Relaxed structures: Fm-3m La(111) on Fm-3m Ag(111)

7 cells of La(111) on 12 of Ag(111), with [12-3] along [1-21]; the film is strained by +1.7% and +1.7% in the plane and −1.5% along its normal. The learned potential PET-MAD placed the film on the substrate, for up to three pairs of terminations. DFT then relaxed up to 6 Å on each side of the interface, with the rest of the substrate held and the rest of the film rigid, and the same atoms of each slab alone.

The interface (Ag60La28), relaxed in r2SCAN+rVV10:
88
Lattice="0 10.0004 0 -8.6606 -5.0002 0 0 0 33.6" pbc="T T F"
Ag -8.659 -3.334 6.523
Ag -7.216 -0.834 6.523
Ag -4.329 -0.834 6.523
Ag -8.659 1.666 6.523
Ag -5.772 1.666 6.523
Ag -2.886 1.666 6.523
Ag -7.216 4.166 6.523
Ag -4.329 4.166 6.523
Ag -1.442 4.166 6.523
Ag -5.772 6.666 6.523
Ag -2.886 6.666 6.523
Ag -1.442 9.166 6.523
Ag -7.216 -2.504 8.882
Ag -8.659 -0.004 8.882
Ag -5.773 -0.004 8.882
Ag -2.886 -0.004 8.882
Ag -7.216 2.496 8.882
Ag -4.329 2.496 8.882
Ag -1.442 2.496 8.882
Ag -8.659 4.996 8.882
Ag -5.773 4.996 8.882
Ag -2.886 4.996 8.882
Ag -4.329 7.497 8.882
Ag -1.442 7.496 8.882
Ag -7.217 -4.167 11.232
Ag -5.774 -1.667 11.232
Ag -2.887 -1.667 11.232
Ag -7.217 0.833 11.232
Ag -4.33 0.833 11.232
Ag -1.443 0.833 11.232
Ag -5.774 3.333 11.232
Ag -2.887 3.333 11.232
Ag 0 3.334 11.232
Ag -4.33 5.834 11.232
Ag -1.443 5.834 11.232
Ag 0 8.334 11.232
Ag -4.331 4.14 13.499
Ag -8.64 -3.362 13.623
Ag -7.207 -0.85 13.645
Ag -4.314 -0.84 13.626
Ag -5.767 1.624 13.584
Ag -2.841 1.637 13.56
Ag -7.236 4.125 13.582
Ag -1.413 4.161 13.553
Ag -5.786 6.653 13.58
Ag -2.887 6.689 13.557
Ag -0.005 6.655 13.62
Ag -1.429 9.154 13.638
Ag -4.202 2.489 15.845
Ag -2.926 5.002 15.797
Ag -5.742 4.849 15.863
Ag -2.81 0.039 16.041
Ag -7.113 2.395 16
Ag -1.381 2.588 15.96
Ag -0.009 5.044 16.036
Ag -4.402 7.401 15.968
Ag -1.527 7.477 16.044
Ag -7.215 -2.572 16.056
Ag -5.679 -0.053 16.07
Ag -8.599 4.905 16.078
La -4.902 2.03 18.741
La -2.339 4.925 18.729
La -6.118 5.69 18.738
La -3.582 -1.488 18.762
La -7.327 -0.802 18.785
La -1.155 1.313 18.766
La -8.571 2.8 18.765
La -7.714 -3.097 21.625
La -5.207 -0.256 21.625
La -2.759 2.623 21.603
La -6.456 3.35 21.6
La -0.264 5.484 21.611
La -3.984 6.192 21.585
La -1.499 9.038 21.63
La -5.751 -2.231 24.668
La -3.277 0.626 24.668
La -6.988 1.34 24.668
La -0.802 3.483 24.668
La -4.514 4.198 24.668
La -8.226 4.912 24.668
La -2.039 7.055 24.668
La -7.826 -2.948 27.398
La -1.64 -0.805 27.398
La -5.352 -0.09 27.398
La -2.877 2.767 27.398
La -6.589 3.481 27.398
La -0.403 5.624 27.398
La -4.114 6.338 27.398

The strained slab of Fm-3m La(111) alone (La28), relaxed in r2SCAN+rVV10:
28
Lattice="0 10.0004 0 -8.6606 -5.0002 0 0 0 21.6" pbc="T T F"
La -5.955 -2.997 6.308
La -3.476 -0.133 6.306
La -7.197 0.58 6.302
La -1.004 2.723 6.314
La -4.714 3.437 6.314
La -8.429 4.154 6.313
La -2.241 6.292 6.315
La -7.962 -3.657 9.104
La -5.49 -0.8 9.093
La -3.014 2.051 9.105
La -6.728 2.764 9.1
La -0.538 4.911 9.105
La -4.253 5.629 9.104
La -1.781 8.484 9.102
La -5.913 -2.916 12.303
La -3.438 -0.058 12.303
La -7.15 0.656 12.303
La -0.964 2.799 12.303
La -4.675 3.513 12.303
La -8.387 4.228 12.303
La -2.201 6.37 12.303
La -7.988 -3.632 15.033
La -5.513 -0.775 15.033
La -3.039 2.083 15.033
La -6.75 2.797 15.033
La -0.564 4.94 15.033
La -4.276 5.654 15.033
La -1.802 8.511 15.033
